Relaxed surfaces of S3Cd2Pb2F4Sr (C2)

Miller indices refer to the conventional cell with roughly a = 5.7 Å, b = 5.7 Å, c = 15.2 Å, beta = 90.6°. A slab's termination, or an adsorbate's site, needn't be the most stable one. Unless it was free, the lattice is the bulk crystal's, which may come from another functional.

A (001) slab (4 Cd, 8 F, 4 Pb, 6 S and 2 Sr atoms), relaxed in r2SCAN with the first 12 atoms held:
24
Lattice="5.7814 0 0 0 5.7778 0 0 0 30.4208" pbc="T T F"
F 1.605 1.147 12.088
F 4.423 1.207 12.104
F 4.495 4.036 12.088
F 1.532 4.096 12.104
Pb 3.176 2.455 13.624
Pb 0.285 5.344 13.624
S 5.661 2.865 15.098
S 2.77 5.754 15.098
Cd 1.33 1.412 16.672
Cd 4.22 4.3 16.672
S 5.634 0 18.173
S 2.744 2.889 18.173
Pb 0.166 5.461 8.036
F 1.502 1.023 9.226
F 1.497 4.129 9.24
F 4.607 4.125 9.226
F 4.62 1.01 9.251
Sr 0.162 2.577 10.662
Sr 3.052 5.466 10.661
Cd 4.22 1.406 19.683
Cd 1.259 4.365 19.685
S 2.724 0.033 21.226
S 5.672 2.863 21.227
Pb 3.489 3.627 22.377

A (001) slab (2 Cd, 4 F, 2 Pb, 3 S and 1 Sr atoms), relaxed in r2SCAN with the first 5 atoms held:
12
Lattice="4.0868 0 0 -0.0026 4.0868 0 0 0 28.8473" pbc="T T F"
S 2.111 1.941 12.275
Pb 3.576 3.982 13.749
F 3.763 1.945 15.286
F 1.811 3.98 15.269
Sr 1.707 1.933 16.711
Cd 2.141 3.986 7.658
S 0.097 3.986 9.169
Cd 0.064 1.943 10.741
F 3.731 1.754 18.072
F 1.512 3.96 18.053
Pb 4.084 0.228 19.803
S 1.8 2.028 20.657

A (110) slab (6 Cd, 12 F, 6 Pb, 9 S and 3 Sr atoms), relaxed in r2SCAN with the first 15 atoms held:
36
Lattice="4.0868 0 0 -0.4455 15.0274 0 0 0 27.5862" pbc="T T F"
F 1.946 6.092 11.716
F 1.827 8.959 11.785
Pb 0.063 10.478 11.829
Cd 1.938 1.498 11.962
S 3.537 15.024 11.962
Sr 1.932 7.456 13.789
F -0.124 8.882 13.818
F -0.108 6.012 13.852
S 1.528 11.891 13.912
Cd 3.581 13.463 13.961
S 1.94 3.01 14.061
Pb -0.107 4.44 15.57
F 1.943 5.971 15.801
F 1.825 8.838 15.87
Pb 0.06 10.357 15.914
S 4.05 0.051 7.721
F 1.884 9.097 7.758
Pb 0.14 10.52 7.913
Cd 2.012 1.279 8.451
F -0.125 9.056 9.617
Sr 1.94 7.509 9.748
S 1.553 11.973 9.715
F -0.103 6.229 9.753
Cd 3.645 13.698 9.812
S 1.949 3.164 10.021
Pb -0.104 4.541 11.564
S 3.486 14.939 16.015
Cd 1.892 1.426 16.123
F -0.148 8.716 17.7
Cd 3.316 13.1 17.702
F -0.128 5.915 17.839
S 1.916 3.159 17.896
Sr 1.91 7.347 17.868
S 1.292 11.811 18.101
Pb -0.124 4.317 19.458
F 1.913 5.795 19.741
